Relaxed structures: Fm-3m Th(100) on Pnma Ni2Si(100)

2 cells of Th(100) on 1 of Ni2Si(100), with [011] along [010]; the film is strained by +4.1% and −1.5% in the plane and −1.1% along its normal. The learned potential PET-MAD placed the film on the substrate, for up to three pairs of terminations. DFT then relaxed up to 6 Å on each side of the interface, with the rest of the substrate held and the rest of the film rigid, and the same atoms of each slab alone.

The interface (Ni20Si10Th10), relaxed in r2SCAN+rVV10:
40
Lattice="3.698 0 0 0 6.9961 0 0 0 35.84" pbc="T T F"
Ni 0.924 0.457 6.686
Si 0.925 2.733 6.771
Si 2.773 6.284 7.151
Ni 2.773 3.982 7.28
Ni 2.773 1.614 7.843
Ni 0.925 5.438 8.243
Si 0.926 0.747 9.004
Ni 0.925 3.05 9.042
Si 2.775 4.261 9.55
Ni 2.774 6.555 9.629
Ni 2.773 1.965 10.336
Ni 0.924 4.97 10.741
Ni 0.924 0.415 11.313
Si 0.925 2.7 11.52
Si 2.774 6.198 11.923
Ni 2.774 3.917 12.109
Ni 2.777 1.395 12.796
Ni 0.923 5.616 13.198
Ni 0.927 3.084 13.737
Si 0.926 0.83 14.122
Si 2.776 4.281 14.399
Ni 2.773 6.564 14.704
Ni 2.775 2.077 15.223
Ni 0.927 4.967 15.585
Ni 0.92 0.416 16.348
Si 0.933 2.698 16.867
Ni 2.779 3.956 16.858
Si 2.768 6.243 17.059
Ni 2.79 1.533 17.654
Ni 0.907 5.168 18.014
Th 1.149 0.468 19.492
Th 2.525 3.776 19.702
Th 0.292 2.131 22.221
Th 0.246 5.686 22.203
Th 2.158 0.376 24.605
Th 2.158 3.874 24.605
Th 0.309 2.128 26.875
Th 0.309 5.627 26.875
Th 2.162 0.38 29.133
Th 2.162 3.878 29.133

The strained slab of Fm-3m Th(100) alone (Th10), relaxed in r2SCAN+rVV10:
10
Lattice="3.698 0 0 0 6.9961 0 0 0 22.4" pbc="T T F"
Th 2.106 0.445 6.489
Th 2.106 3.943 6.489
Th 0.257 2.195 8.817
Th 0.257 5.693 8.817
Th 2.106 0.445 11.21
Th 2.106 3.943 11.21
Th 0.257 2.197 13.481
Th 0.257 5.695 13.481
Th 2.111 0.449 15.738
Th 2.111 3.947 15.738

The interface (Ni20Si10Th10), relaxed in r2SCAN+rVV10:
40
Lattice="3.698 0 0 0 6.9961 0 0 0 35.84" pbc="T T F"
Ni 2.776 1.722 6.558
Ni 0.926 4.984 6.843
Si 0.926 2.739 7.394
Si 2.776 6.193 7.489
Ni 0.926 0.436 7.607
Ni 2.776 3.917 8.098
Ni 2.775 1.501 8.875
Ni 0.927 5.511 9.199
Ni 0.925 3.04 9.76
Si 0.926 0.74 9.986
Si 2.775 4.264 10.367
Ni 2.775 6.542 10.62
Ni 2.772 2.028 11.243
Ni 0.925 4.943 11.629
Ni 0.925 0.418 12.259
Si 0.925 2.7 12.445
Si 2.774 6.186 12.853
Ni 2.774 3.904 13.067
Ni 2.772 1.422 13.681
Ni 0.925 5.529 14.065
Ni 0.926 3.055 14.73
Si 0.922 0.777 14.974
Si 2.774 4.251 15.348
Ni 2.771 6.549 15.461
Ni 2.772 1.987 16.163
Ni 0.925 5.046 16.513
Ni 0.886 0.455 17.264
Si 0.948 2.739 17.45
Si 2.716 6.207 17.733
Ni 2.79 3.938 17.75
Th 2.922 1.544 19.592
Th 0.764 5.008 19.785
Th 2.057 3.177 22.412
Th 2.04 6.731 22.381
Th 0.258 1.471 24.802
Th 0.258 4.969 24.802
Th 2.107 3.224 27.072
Th 2.107 6.722 27.072
Th 0.263 1.475 29.33
Th 0.263 4.973 29.33

The interface (Ni20Si10Th10), relaxed in r2SCAN+rVV10:
40
Lattice="3.698 0 0 0 6.9961 0 0 0 35.84" pbc="T T F"
Ni 0.925 4.843 6.818
Ni 0.927 0.346 7.437
Si 0.927 2.627 7.471
Si 2.776 6.073 7.522
Ni 2.775 3.864 8.128
Ni 2.775 1.465 8.595
Ni 0.927 5.466 9.119
Si 0.927 0.732 9.798
Ni 0.925 3.023 9.761
Si 2.775 4.254 10.361
Ni 2.775 6.543 10.447
Ni 2.772 1.973 11.092
Ni 0.924 4.97 11.534
Ni 0.925 0.418 12.113
Si 0.925 2.7 12.3
Si 2.774 6.198 12.703
Ni 2.774 3.917 12.889
Ni 2.774 1.451 13.543
Ni 0.925 5.513 13.957
Ni 0.924 3.065 14.602
Si 0.925 0.774 14.717
Si 2.773 4.256 15.203
Ni 2.774 6.546 15.289
Ni 2.774 2.014 16.003
Ni 0.925 4.94 16.464
Ni 0.924 0.415 16.947
Si 0.925 2.702 17.197
Si 2.773 6.142 17.519
Ni 2.775 3.875 18.011
Ni 2.772 1.336 18.45
Th 0.923 6.114 19.862
Th 0.923 2.646 20.15
Th 2.764 0.862 22.456
Th 2.776 4.402 22.47
Th 0.921 2.633 24.831
Th 0.921 6.131 24.831
Th 2.77 0.887 27.101
Th 2.77 4.385 27.101
Th 0.925 2.636 29.359
Th 0.925 6.135 29.359
